Relaxed structures from a DFT study of an O vacancy in a stack of monoclinic HfO2(001) between TaC(001) electrodes

They can include metastable forms and reference structures, such as a clean host or a free molecule. Learned potentials proposed many of the starting structures, and made any amorphous part.

A periodic cell (C65Hf60O119Ta65, net moment 1 μB), relaxed in r2SCAN:
309
Lattice="11.465 0 0 0.1213 11.555 0 0.0955 0.932 28.1631" pbc="T T T"
C 9.142 0.071 0.035
Ta 11.29 0.49 0.05
Ta 8.69 2.327 0.048
C 3.806 3.573 0.033
Ta 3.342 5.781 0.037
Ta 5.15 8.576 0.038
Ta 9.738 9.388 0.015
Ta 2.583 10.203 0.019
Ta 4.305 1.325 0.092
Ta 1.604 3.216 0.073
Ta 6.036 3.98 0.088
Ta 7.923 6.661 0.054
Ta 0.82 7.58 0.053
C 4.833 10.71 0.102
Ta 7.086 11.216 0.087
Ta 10.471 4.973 0.163
Ta 5.609 6.263 2.142
C 11.325 0.499 2.218
Ta 2.07 0.936 2.176
Ta 6.492 1.834 2.183
C 8.692 2.278 2.229
Ta 10.874 2.685 2.187
C 1.633 3.155 2.234
Ta 3.851 3.596 2.245
C 6.046 4.049 2.25
C 10.474 4.945 2.223
Ta 1.264 5.372 2.24
C 3.431 5.823 2.204
C 7.841 6.724 2.211
Ta 10.06 7.21 2.24
C 0.81 7.602 2.215
Ta 3.014 8.053 2.208
C 5.237 8.497 2.209
Ta 7.47 8.935 2.165
C 9.655 9.392 2.208
Ta 0.381 9.849 2.225
C 2.606 10.267 2.218
C 7.035 11.16 2.237
Ta 9.257 11.584 2.242
C 4.276 1.371 2.254
Ta 8.221 4.52 2.26
Ta 4.816 10.705 2.269
Ta 11.338 0.533 4.443
C 2.066 0.943 4.436
C 6.486 1.833 4.447
Ta 8.696 2.286 4.445
Ta 1.611 3.161 4.44
C 3.846 3.603 4.447
Ta 6.069 4.059 4.44
C 8.274 4.503 4.44
Ta 10.483 4.93 4.44
Ta 3.449 5.84 4.428
C 5.64 6.274 4.431
Ta 7.836 6.731 4.441
C 3.023 8.043 4.417
C 7.449 8.939 4.439
C 0.403 9.837 4.429
C 4.817 10.714 4.447
Ta 7.029 11.161 4.443
C 9.243 11.62 4.443
Ta 4.283 1.376 4.45
C 10.901 2.724 4.467
C 1.221 5.38 4.452
C 10.065 7.168 4.462
Ta 0.817 7.587 4.46
Ta 5.239 8.491 4.452
Ta 9.659 9.386 4.451
Ta 2.596 10.262 4.457
Ta 3.83 3.623 6.65
Ta 8.276 4.511 6.625
Ta 3.036 8.005 6.62
Ta 0.358 9.837 6.626
Ta 4.864 10.717 6.625
C 7.042 11.176 6.64
C 11.338 0.506 6.678
Ta 2.089 0.992 6.673
C 4.276 1.387 6.656
Ta 6.471 1.841 6.702
C 8.697 2.286 6.653
C 1.644 3.168 6.696
C 6.057 4.055 6.65
C 10.484 4.952 6.684
Ta 1.244 5.353 6.672
C 3.437 5.824 6.671
Ta 5.648 6.272 6.718
C 7.855 6.721 6.651
Ta 10.036 7.183 6.701
C 0.805 7.603 6.66
C 5.245 8.498 6.663
Ta 7.478 8.959 6.728
C 9.657 9.4 6.652
C 2.614 10.268 6.657
Ta 9.242 11.608 6.65
Ta 10.905 2.726 6.782
Ta 2.607 10.188 8.713
Ta 11.412 0.502 8.83
Ta 4.228 1.305 8.823
Ta 8.703 2.305 8.81
Ta 6.021 4.001 8.808
C 8.267 4.502 8.826
Ta 7.862 6.587 8.821
Ta 0.828 7.613 8.812
C 3.018 8.029 8.842
Ta 5.205 8.572 8.805
Ta 9.729 9.516 8.812
C 0.435 9.839 8.849
Ta 7.045 11.269 8.794
C 2.125 0.945 8.917
C 6.463 1.857 8.927
Ta 1.672 3.203 8.898
C 3.834 3.605 8.859
Ta 10.504 4.939 8.852
Ta 3.401 5.864 8.875
C 4.811 10.701 8.904
C 9.274 11.646 8.886
C 1.227 5.392 8.958
C 5.65 6.253 8.972
C 10.004 7.156 9.002
C 7.488 9.025 8.962
C 10.886 2.722 9.154
O 4.386 1.468 10.94
O 7.806 6.526 10.921
O 0.275 7.731 10.909
O 5.693 8.416 10.947
O 8.39 2.448 10.969
O 3.696 5.706 11.037
O 9.672 9.695 11.005
O 7.058 11.39 11.045
O 0.939 11.667 10.996
Hf 6.393 1.889 11.125
O 1.709 2.97 11.133
O 6.028 4.016 11.119
Hf 5.774 6.041 11.145
Hf 7.548 9.467 11.158
O 10.299 5.057 11.285
O 2.973 8.778 11.287
Hf 10.178 3.015 11.405
Hf 9.791 7.007 11.367
Hf 2.538 1.074 11.646
Hf 10.966 10.856 12.027
Hf 2.687 4.395 12.221
Hf 1.573 7.955 12.305
O 10.277 1.187 12.405
Hf 4.532 9.141 12.423
O 8.451 8.264 12.571
O 3.629 10.955 12.629
O 1.686 6.028 12.771
O 3.269 2.529 13.194
O 5.46 7.245 13.207
O 0.815 9.651 13.19
O 6.423 9.838 13.312
O 1.506 0.67 13.513
O 9.259 3.184 13.477
O 11.037 7.332 13.502
O 6.029 1.588 13.551
O 4.218 4.874 13.599
O 1.097 3.906 13.811
O 8.174 6.108 13.94
O 3.25 8.496 13.906
O 10.19 10.802 13.961
Hf 7.343 7.903 14.2
Hf 9.567 1.282 14.354
Hf 4.934 3.151 14.414
Hf 2.497 10.582 14.374
Hf 0.447 5.752 14.485
Hf 6.294 11.382 14.706
Hf 1.719 2.262 14.776
Hf 4.166 6.671 14.805
Hf 10.873 9.049 14.835
Hf 8.54 4.458 14.87
O 11.209 1.828 15.224
O 6.589 4.022 15.193
O 4.336 11.087 15.172
O 2.116 6.378 15.298
O 8.926 8.642 15.255
O 8.193 11.783 15.501
O 10.501 4.778 15.717
O 3.607 2.482 15.792
O 6.01 7.034 15.787
O 1.331 9.427 15.774
O 6.648 9.62 16.032
O 8.931 2.587 16.077
O 11.304 7.226 16.142
O 2.112 11.892 16.056
O 4.364 4.982 16.162
O 5.837 1.048 16.455
O 3.717 7.878 16.547
O 1.339 3.308 16.611
O 10.533 10.133 16.631
O 8.253 5.469 16.742
Hf 3.868 0.592 17.015
Hf 10.792 2.939 17.029
Hf 1.727 7.55 17.047
Hf 8.523 9.788 16.98
Hf 6.226 5.229 17.069
Hf 7.588 1.6 17.348
Hf 5.424 8.546 17.398
Hf 0.832 10.835 17.419
Hf 3.076 3.973 17.472
Hf 9.976 6.237 17.481
O 11.24 1.085 17.754
O 6.726 3.406 17.844
O 8.994 8.001 17.837
O 4.516 10.369 17.803
O 2.169 5.775 17.892
O 8.624 11.487 18.268
O 3.957 2.239 18.388
O 10.881 4.554 18.411
O 6.316 6.857 18.439
O 1.764 9.167 18.405
O 2.533 11.731 18.608
O 9.323 2.507 18.668
O 4.789 4.799 18.711
O 7.096 9.427 18.67
O 0.193 7.12 18.763
O 6.55 1.265 19.198
O 4.35 8.245 19.209
O 2.054 3.667 19.296
O 11.32 10.555 19.297
O 8.958 5.927 19.406
Hf 10.231 0.798 19.569
Hf 5.681 3.107 19.648
Hf 3.409 10.036 19.613
Hf 1.105 5.449 19.705
Hf 7.97 7.732 19.688
Hf 2.508 1.811 20.023
Hf 7.146 11.038 20.032
Hf 9.38 4.075 20.109
Hf 4.842 6.464 20.097
Hf 0.249 8.734 20.131
O 0.502 1.551 20.328
O 9.7 8.509 20.395
O 5.165 10.727 20.449
O 2.84 6.163 20.486
O 7.408 3.654 20.579
O 9.042 11.336 20.915
O 4.439 2.079 20.993
O 11.274 4.388 21.046
O 6.739 6.693 21.099
O 2.151 9.038 21.065
O 9.743 2.176 21.238
O 2.845 11.5 21.156
O 5.135 4.612 21.27
O 7.416 9.193 21.299
O 0.599 6.808 21.427
O 4.461 7.623 21.829
O 2.189 2.767 21.89
O 11.319 9.629 22.019
O 6.814 12.2 21.97
O 9.021 4.787 22.131
Hf 0.198 2.482 22.237
Hf 4.737 11.791 22.211
Hf 6.978 4.881 22.314
Hf 2.527 7.164 22.327
Hf 9.29 9.323 22.31
Hf 8.541 1.14 22.509
Hf 4.04 3.421 22.681
Hf 1.62 10.539 22.67
Hf 10.829 5.654 22.772
O 9.602 7.333 22.795
Hf 6.152 8.226 22.83
O 0.538 12.234 23.029
O 3.237 5.4 23.095
O 5.395 10.155 23.267
O 9.316 11.098 23.442
O 6.113 3.483 23.488
O 3.277 11.447 23.619
O 0.244 3.955 23.653
O 6.933 6.408 23.756
O 2.467 8.836 23.75
O 9.816 2.046 23.937
O 7.881 8.969 23.916
O 1.086 6.587 24.063
O 4.939 8.008 24.449
O 3.065 3.26 24.452
O 0.651 10.317 24.607
O 9.922 5.385 24.734
Hf 8.806 7.087 24.71
Hf 4.027 9.928 24.829
Hf 10.738 11.736 24.848
Hf 2.354 5.13 24.942
O 10.339 8.212 25.141
Hf 0.746 8.392 25.138
Hf 10.58 3.496 25.511
O 0.151 1.6 25.894
Hf 2.547 1.792 25.908
Hf 6.534 2.729 25.935
Hf 5.634 6.723 25.873
Hf 7.565 10.173 25.882
O 7.17 12.181 25.921
O 3.575 6.311 25.968
O 4.547 2.143 26.132
O 8.654 3.169 26.064
O 1.249 3.959 26.105
O 6.142 4.808 26.065
O 7.543 7.762 26.12
O 5.535 9.853 26.108
O 9.583 10.636 26.058
O 2.955 11.333 26.079
C 10.932 3.657 28.049
C 3.124 8.967 28.038
C 2.19 1.872 28.072
C 6.584 2.747 28.11
C 1.279 6.296 28.099
C 5.687 7.152 28.063
C 10.147 8.095 28.133
C 7.551 9.915 28.077
C 0.504 10.765 28.101
C 8.37 5.456 28.152

A periodic cell (C65Hf60O119Ta65), relaxed in HSE06:
309
Lattice="11.465 0 0 0.1213 11.555 0 0.0955 0.932 28.1631" pbc="T T T"
Ta 11.359 0.483 0.043
C 10.887 2.72 0.012
C 3.836 3.552 -0.003
C 8.317 4.508 0
C 1.218 5.367 0.004
C 10.085 7.156 0
Ta 5.162 8.579 0.044
Ta 9.776 9.382 0.029
C 9.156 0.062 0.07
Ta 4.239 1.333 0.072
Ta 8.781 2.337 0.095
Ta 1.602 3.152 0.087
Ta 6.093 3.938 0.09
Ta 3.377 5.721 0.056
Ta 7.954 6.652 0.068
Ta 0.864 7.581 0.078
C 4.858 10.703 0.087
Ta 7.117 11.221 0.094
Ta 10.51 4.983 0.21
Ta 5.619 6.242 2.145
C 11.35 0.491 2.23
Ta 2.073 0.931 2.228
C 4.296 1.361 2.211
Ta 6.543 1.825 2.19
Ta 10.896 2.66 2.243
C 1.659 3.144 2.235
Ta 3.884 3.594 2.237
C 6.074 4.034 2.242
C 10.503 4.94 2.249
C 3.459 5.811 2.217
C 7.867 6.716 2.212
C 0.842 7.596 2.231
Ta 3.038 8.027 2.218
C 5.262 8.489 2.205
Ta 7.501 8.924 2.176
C 9.685 9.383 2.217
Ta 0.413 9.851 2.231
C 2.634 10.259 2.203
C 7.061 11.148 2.238
C 8.722 2.27 2.253
Ta 8.238 4.517 2.274
Ta 1.31 5.362 2.265
Ta 10.104 7.212 2.254
Ta 4.833 10.7 2.262
Ta 9.293 11.564 2.255
C 2.09 0.93 4.435
Ta 4.316 1.361 4.428
C 6.504 1.819 4.438
Ta 1.632 3.155 4.441
C 3.87 3.591 4.437
Ta 6.096 4.045 4.429
C 8.297 4.492 4.442
Ta 3.475 5.832 4.422
C 5.664 6.262 4.424
Ta 7.855 6.714 4.439
C 3.045 8.032 4.415
C 7.474 8.93 4.437
C 0.429 9.827 4.431
C 4.837 10.704 4.434
Ta 7.051 11.149 4.444
C 9.266 11.607 4.447
Ta 11.359 0.508 4.451
Ta 8.711 2.276 4.454
C 10.928 2.71 4.485
Ta 10.503 4.931 4.452
C 1.247 5.369 4.459
C 10.089 7.158 4.466
Ta 0.849 7.586 4.465
Ta 5.253 8.486 4.451
Ta 9.691 9.369 4.456
Ta 2.62 10.24 4.455
Ta 2.119 0.986 6.643
C 4.296 1.372 6.637
Ta 3.835 3.606 6.633
C 6.075 4.042 6.633
Ta 8.306 4.505 6.612
C 7.874 6.707 6.637
Ta 3.062 7.991 6.608
C 9.676 9.386 6.648
Ta 0.371 9.82 6.626
C 2.633 10.253 6.644
Ta 4.895 10.704 6.609
C 7.06 11.164 6.63
Ta 9.247 11.583 6.643
C 11.357 0.49 6.681
Ta 6.475 1.833 6.683
C 8.715 2.272 6.652
C 1.665 3.155 6.685
C 10.502 4.942 6.683
Ta 1.253 5.339 6.663
C 3.457 5.811 6.665
Ta 5.682 6.254 6.704
Ta 10.041 7.171 6.703
C 0.823 7.589 6.662
C 5.266 8.485 6.655
Ta 7.503 8.94 6.714
Ta 10.939 2.718 6.772
Ta 2.614 10.174 8.69
Ta 11.417 0.495 8.821
Ta 4.24 1.284 8.801
Ta 8.712 2.288 8.788
C 3.851 3.589 8.828
Ta 6.043 3.979 8.788
C 8.278 4.483 8.812
Ta 10.506 4.916 8.845
Ta 7.85 6.563 8.796
Ta 0.872 7.595 8.805
C 3.033 8.016 8.835
Ta 5.201 8.558 8.786
Ta 9.761 9.505 8.802
Ta 7.07 11.256 8.776
C 2.14 0.932 8.895
C 6.473 1.834 8.9
Ta 1.689 3.197 8.883
C 1.244 5.373 8.945
Ta 3.432 5.848 8.857
C 5.655 6.235 8.949
C 7.499 9.008 8.945
C 0.454 9.828 8.851
C 4.824 10.687 8.879
C 9.293 11.629 8.884
C 10.01 7.144 8.982
C 10.899 2.706 9.141
O 4.39 1.442 10.916
O 8.387 2.425 10.944
O 7.805 6.502 10.895
O 0.296 7.688 10.892
O 5.693 8.398 10.936
O 3.711 5.658 11.03
O 9.678 9.657 10.995
O 7.067 11.367 11.019
O 0.929 11.685 10.982
Hf 6.393 1.866 11.092
O 1.758 2.965 11.108
O 6.04 3.993 11.081
Hf 5.781 6.019 11.107
Hf 7.547 9.442 11.133
O 10.298 5.041 11.237
Hf 9.791 6.997 11.286
O 2.97 8.724 11.296
Hf 10.16 3.003 11.391
Hf 2.541 1.062 11.634
Hf 10.957 10.853 12.001
Hf 2.698 4.382 12.236
Hf 1.555 7.939 12.317
O 10.275 1.184 12.399
Hf 4.519 9.108 12.418
O 8.439 8.231 12.546
O 3.613 10.925 12.624
O 1.721 6.026 12.807
O 3.265 2.512 13.192
O 5.435 7.229 13.211
O 0.796 9.653 13.175
O 6.405 9.813 13.312
O 1.512 0.663 13.509
O 6.016 1.564 13.539
O 9.229 3.16 13.469
O 11.066 7.327 13.515
O 4.208 4.84 13.646
O 1.082 3.892 13.792
O 8.13 6.071 13.927
O 3.231 8.488 13.914
O 10.162 10.791 13.926
Hf 7.329 7.865 14.167
Hf 9.552 1.267 14.341
Hf 4.931 3.099 14.418
Hf 2.482 10.568 14.369
Hf 0.447 5.737 14.492
Hf 6.27 11.356 14.7
Hf 1.701 2.254 14.771
Hf 4.147 6.655 14.825
Hf 10.845 9.046 14.82
Hf 8.511 4.434 14.868
O 11.192 1.812 15.226
O 6.56 3.994 15.22
O 8.893 8.634 15.243
O 4.311 11.084 15.175
O 2.105 6.348 15.334
O 8.159 11.788 15.474
O 10.467 4.779 15.695
O 3.578 2.485 15.795
O 5.985 7.04 15.795
O 1.293 9.426 15.768
O 8.914 2.575 16.071
O 11.292 7.221 16.14
O 6.613 9.639 16.053
O 2.095 11.884 16.065
O 4.349 5.004 16.24
O 5.799 1.056 16.431
O 1.314 3.322 16.591
O 3.689 7.88 16.551
O 10.493 10.148 16.596
O 8.223 5.46 16.723
Hf 3.842 0.578 17.018
Hf 10.773 2.919 17.021
Hf 8.492 9.785 16.968
Hf 6.211 5.218 17.099
Hf 1.707 7.542 17.052
Hf 7.543 1.61 17.334
Hf 5.396 8.539 17.403
Hf 0.784 10.831 17.415
Hf 3.043 3.956 17.485
Hf 9.943 6.245 17.457
O 11.219 1.088 17.782
O 8.969 8.01 17.831
O 4.465 10.35 17.817
O 6.676 3.397 17.874
O 2.163 5.775 17.928
O 8.561 11.494 18.242
O 3.89 2.218 18.388
O 10.836 4.554 18.382
O 6.267 6.846 18.444
O 1.711 9.163 18.407
O 2.483 11.701 18.632
O 9.291 2.492 18.654
O 7.063 9.409 18.671
O 4.77 4.757 18.831
O 0.162 7.109 18.764
O 6.49 1.257 19.178
O 4.306 8.209 19.225
O 1.967 3.623 19.268
O 8.918 5.937 19.345
O 11.237 10.535 19.252
Hf 10.128 0.763 19.582
Hf 3.368 10.011 19.629
Hf 5.648 3.064 19.7
Hf 1.083 5.44 19.701
Hf 7.942 7.729 19.686
Hf 2.385 1.768 20.004
Hf 9.366 4.101 20.043
Hf 7.09 11.036 20.033
Hf 4.819 6.457 20.13
Hf 0.186 8.741 20.12
O 0.38 1.478 20.399
O 9.65 8.526 20.411
O 5.097 10.733 20.445
O 2.83 6.069 20.548
O 7.386 3.681 20.555
O 8.956 11.306 20.898
O 4.275 2.088 20.986
O 11.237 4.383 21.002
O 6.703 6.68 21.089
O 2.087 9.029 21.063
O 2.798 11.485 21.211
O 9.594 2.204 21.253
O 7.358 9.187 21.292
O 0.582 6.826 21.401
O 5.183 4.48 21.532
O 2.004 2.802 21.837
O 4.419 7.609 21.838
O 6.716 12.204 21.897
O 9.041 4.946 21.985
O 11.263 9.751 21.979
Hf 4.701 11.818 22.212
Hf 11.462 2.477 22.269
Hf 2.476 7.183 22.331
Hf 9.211 9.493 22.282
Hf 7.087 4.758 22.383
Hf 8.308 1.436 22.634
Hf 3.666 3.469 22.593
Hf 10.808 5.715 22.736
Hf 1.548 10.537 22.687
O 9.666 7.475 22.819
Hf 6.151 8.164 22.785
O 3.14 5.435 23.149
O 0.627 12.302 23.13
O 5.302 10.095 23.199
O 7.23 3.04 23.493
O 9.167 11.295 23.466
O 0.227 4.028 23.588
O 6.949 6.352 23.718
O 2.431 8.854 23.734
O 3.28 11.444 23.704
O 9.939 2.144 23.867
O 7.858 8.997 23.894
O 1.061 6.66 24.072
O 4.972 7.923 24.432
O 2.898 3.346 24.513
O 9.836 5.396 24.626
O 0.573 10.33 24.589
Hf 8.81 7.127 24.657
Hf 4.071 9.776 24.823
Hf 10.695 11.807 24.83
Hf 2.302 5.234 25.036
Hf 3.239 1.458 25.132
Hf 0.696 8.433 25.169
O 10.318 8.152 25.308
Hf 10.636 3.546 25.449
Hf 6.768 2.721 25.929
Hf 5.681 6.695 25.908
Hf 7.618 10.152 25.907
O 11.367 1.652 26.006
O 6.195 4.771 26.012
O 3.607 6.36 26.012
O 7.25 12.156 25.959
O 4.776 2.1 26.071
O 8.76 3.163 26.13
O 0.979 4.306 26.127
O 7.566 7.745 26.12
O 5.586 9.779 26.101
O 9.62 10.634 26.071
O 3.104 11.171 26.081
C 2.2 1.867 28.046
C 6.629 2.733 28.131
C 5.726 7.137 28.085
C 3.164 8.965 28.081
C 7.588 9.906 28.099
C 0.538 10.762 28.1
Ta 2.706 11.196 28.152

A periodic cell (C65Hf60O119Ta65), relaxed in HSE06:
309
Lattice="11.465 0 0 0.1213 11.555 0 0.0955 0.932 28.1631" pbc="T T T"
Ta 11.311 0.489 0.049
C 3.844 3.565 0.033
Ta 5.178 8.583 0.042
Ta 9.771 9.387 0.03
Ta 2.607 10.201 0.021
C 9.175 0.062 0.055
Ta 4.364 1.316 0.1
Ta 8.721 2.311 0.083
Ta 1.671 3.202 0.086
Ta 6.081 3.965 0.092
Ta 3.376 5.786 0.054
Ta 7.961 6.648 0.057
Ta 0.856 7.577 0.068
C 4.864 10.708 0.099
Ta 7.121 11.216 0.103
Ta 10.511 4.968 0.157
Ta 5.642 6.264 2.139
C 11.355 0.489 2.222
Ta 2.094 0.934 2.173
Ta 6.535 1.82 2.18
C 8.726 2.271 2.242
Ta 10.91 2.677 2.171
C 1.67 3.149 2.233
Ta 3.888 3.59 2.245
C 6.081 4.041 2.242
C 10.509 4.935 2.214
Ta 1.297 5.351 2.233
C 3.465 5.815 2.205
C 7.872 6.717 2.208
Ta 10.091 7.207 2.241
C 0.841 7.595 2.221
Ta 3.045 8.042 2.204
C 5.263 8.493 2.206
Ta 7.5 8.922 2.175
C 9.688 9.384 2.212
Ta 0.412 9.849 2.225
C 2.635 10.26 2.211
C 7.069 11.151 2.245
C 4.312 1.363 2.252
Ta 8.256 4.521 2.259
Ta 4.842 10.696 2.271
Ta 9.298 11.568 2.255
Ta 11.363 0.529 4.44
C 2.092 0.934 4.426
Ta 4.312 1.359 4.442
C 6.511 1.824 4.44
Ta 8.727 2.28 4.44
Ta 1.635 3.153 4.434
C 3.873 3.595 4.436
Ta 6.1 4.043 4.426
C 8.303 4.493 4.429
Ta 10.51 4.919 4.431
C 1.249 5.37 4.441
Ta 3.477 5.84 4.415
C 5.665 6.264 4.417
Ta 7.856 6.719 4.437
C 3.048 8.033 4.409
Ta 5.249 8.486 4.448
C 7.475 8.928 4.433
Ta 9.698 9.377 4.447
C 0.43 9.832 4.425
C 4.841 10.705 4.439
Ta 7.058 11.157 4.442
C 9.272 11.61 4.441
C 10.932 2.716 4.457
C 10.091 7.16 4.454
Ta 0.856 7.577 4.451
Ta 2.613 10.246 4.451
C 4.299 1.375 6.639
C 8.718 2.276 6.639
Ta 3.844 3.597 6.627
C 6.08 4.042 6.626
Ta 8.306 4.51 6.603
C 7.876 6.708 6.627
Ta 3.053 8.003 6.609
C 9.678 9.388 6.643
Ta 0.375 9.821 6.619
C 2.633 10.257 6.64
Ta 4.891 10.72 6.607
C 7.063 11.168 6.628
Ta 9.254 11.588 6.634
C 11.358 0.496 6.671
Ta 2.121 0.982 6.658
Ta 6.481 1.836 6.688
C 1.664 3.157 6.682
C 10.503 4.943 6.665
Ta 1.258 5.341 6.652
C 3.456 5.814 6.655
Ta 5.679 6.248 6.7
Ta 10.051 7.173 6.69
C 0.825 7.59 6.652
C 5.264 8.489 6.653
Ta 7.504 8.944 6.71
Ta 10.931 2.721 6.772
Ta 2.615 10.181 8.689
Ta 11.423 0.5 8.813
Ta 4.246 1.296 8.8
Ta 8.71 2.293 8.783
C 3.85 3.593 8.83
Ta 6.049 3.99 8.78
C 8.281 4.485 8.804
Ta 10.504 4.909 8.832
Ta 3.433 5.848 8.846
Ta 7.85 6.572 8.784
Ta 0.871 7.595 8.796
C 3.033 8.017 8.837
Ta 5.196 8.559 8.782
Ta 9.763 9.516 8.796
C 0.454 9.83 8.846
Ta 7.069 11.25 8.771
C 2.14 0.934 8.901
C 6.476 1.838 8.896
Ta 1.696 3.197 8.874
C 1.244 5.378 8.926
C 5.655 6.241 8.939
C 7.501 9.006 8.944
C 4.825 10.688 8.882
C 9.292 11.631 8.875
C 10.01 7.148 8.972
C 10.906 2.709 9.132
O 4.391 1.447 10.926
O 8.395 2.428 10.945
O 7.806 6.498 10.89
O 0.302 7.68 10.893
O 5.695 8.396 10.943
O 3.71 5.656 11.034
O 9.68 9.658 10.994
O 7.067 11.37 11.017
O 0.93 11.686 10.989
Hf 6.399 1.873 11.072
O 1.756 2.974 11.121
O 6.045 3.996 11.072
Hf 5.782 6.021 11.087
Hf 7.548 9.445 11.124
O 10.301 5.041 11.222
Hf 9.79 6.995 11.254
O 2.972 8.725 11.303
Hf 10.173 3.002 11.369
Hf 2.54 1.073 11.63
Hf 10.953 10.862 12
Hf 2.703 4.39 12.245
Hf 1.552 7.943 12.32
O 10.275 1.193 12.408
Hf 4.52 9.111 12.423
O 8.436 8.228 12.546
O 3.611 10.929 12.633
O 1.729 6.033 12.827
O 3.266 2.521 13.213
O 5.435 7.244 13.234
O 0.792 9.663 13.174
O 6.403 9.825 13.325
O 1.509 0.676 13.512
O 9.218 3.162 13.488
O 11.079 7.337 13.539
O 6.011 1.57 13.576
O 4.212 4.847 13.664
O 1.078 3.899 13.809
O 3.226 8.493 13.921
O 10.156 10.795 13.931
O 8.126 6.07 13.95
Hf 7.33 7.867 14.16
Hf 9.548 1.275 14.347
Hf 4.928 3.103 14.437
Hf 2.477 10.576 14.364
Hf 0.447 5.742 14.506
Hf 6.265 11.361 14.709
Hf 1.697 2.26 14.78
Hf 4.146 6.663 14.832
Hf 10.842 9.053 14.818
Hf 8.508 4.434 14.885
O 11.186 1.826 15.238
O 4.304 11.097 15.188
O 6.556 3.999 15.252
O 8.889 8.635 15.252
O 2.104 6.346 15.355
O 8.155 11.791 15.495
O 10.465 4.781 15.718
O 3.576 2.49 15.827
O 5.982 7.039 15.819
O 1.282 9.434 15.771
O 8.908 2.577 16.094
O 6.606 9.64 16.067
O 2.083 11.893 16.059
O 11.29 7.222 16.163
O 4.344 5.012 16.263
O 5.794 1.059 16.457
O 3.682 7.896 16.549
O 1.313 3.326 16.615
O 10.481 10.157 16.601
O 8.223 5.456 16.755
Hf 3.832 0.589 17.019
Hf 10.769 2.932 17.034
Hf 8.487 9.78 16.966
Hf 6.208 5.219 17.116
Hf 1.705 7.545 17.056
Hf 7.537 1.61 17.345
Hf 5.395 8.531 17.404
Hf 0.77 10.847 17.403
Hf 3.042 3.967 17.508
Hf 9.943 6.249 17.477
O 11.2 1.095 17.787
O 8.97 8.011 17.849
O 4.46 10.354 17.817
O 6.669 3.392 17.904
O 2.166 5.789 17.955
O 8.546 11.491 18.263
O 3.894 2.219 18.449
O 10.837 4.561 18.413
O 1.701 9.178 18.403
O 6.266 6.849 18.469
O 2.464 11.722 18.602
O 9.285 2.503 18.681
O 7.061 9.403 18.677
O 0.164 7.12 18.791
O 4.769 4.757 18.851
O 6.473 1.247 19.205
O 4.27 8.192 19.21
O 1.968 3.64 19.285
O 11.238 10.55 19.259
O 8.923 5.945 19.382
Hf 10.132 0.778 19.597
Hf 3.332 10 19.574
Hf 5.653 3.06 19.717
Hf 1.078 5.458 19.724
Hf 7.939 7.731 19.708
Hf 2.361 1.773 20.016
Hf 7.141 11.019 20.016
Hf 9.363 4.108 20.073
Hf 4.824 6.468 20.148
Hf 0.17 8.763 20.137
O 0.367 1.508 20.405
O 9.65 8.533 20.432
O 5.11 10.642 20.435
O 7.379 3.704 20.573
O 2.837 6.032 20.6
O 8.967 11.307 20.9
O 11.23 4.41 21.046
O 4.279 2.107 21.133
O 6.709 6.692 21.115
O 2.092 9.038 21.061
O 2.797 11.48 21.122
O 9.58 2.217 21.281
O 7.369 9.201 21.304
O 0.588 6.849 21.433
O 5.186 4.549 21.516
O 1.947 2.86 21.803
O 4.418 7.641 21.843
O 6.708 12.219 21.895
O 11.28 9.757 21.995
O 9.047 4.918 22.053
Hf 4.736 11.704 22.081
Hf 11.431 2.522 22.311
Hf 2.458 7.306 22.335
Hf 9.222 9.49 22.305
Hf 7.086 4.786 22.408
Hf 3.555 3.706 22.478
Hf 8.297 1.467 22.669
Hf 1.575 10.619 22.702
Hf 10.823 5.726 22.789
O 9.657 7.45 22.836
Hf 6.144 8.192 22.833
O 0.462 0.768 23.092
O 3.116 5.539 23.134
O 5.36 10.128 23.201
O 7.13 3.032 23.469
O 9.156 11.309 23.461
O 3.347 11.563 23.58
O 0.294 4.048 23.672
O 6.934 6.367 23.759
O 2.458 8.944 23.753
O 9.922 2.168 23.9
O 7.873 8.998 23.901
O 1.093 6.686 24.123
O 3.213 3.314 24.337
O 4.961 8.025 24.47
O 0.579 10.369 24.582
O 9.901 5.414 24.697
Hf 8.83 7.135 24.702
Hf 4.06 9.987 24.823
Hf 10.683 11.812 24.825
Hf 2.341 5.207 25.007
Hf 0.717 8.47 25.185
O 10.329 8.217 25.263
Hf 10.635 3.549 25.609
O 11.543 1.616 25.942
Hf 2.631 1.834 25.929
Hf 5.673 6.718 25.892
Hf 7.602 10.168 25.916
Hf 6.654 2.709 25.98
O 6.178 4.787 26.021
O 3.619 6.319 25.974
O 7.214 12.181 25.955
O 4.603 2.165 26.103
O 8.739 3.139 26.097
O 1.435 3.829 26.093
O 7.555 7.785 26.116
O 5.56 9.9 26.092
O 9.607 10.663 26.062
O 2.967 11.354 26.054
C 10.983 3.657 28.032
C 3.161 8.967 28.044
C 2.234 1.859 28.081
C 6.627 2.744 28.137
C 8.408 5.455 28.146
C 1.32 6.283 28.073
C 5.725 7.144 28.069
C 10.175 8.089 28.147
C 7.579 9.907 28.095
C 0.533 10.765 28.11
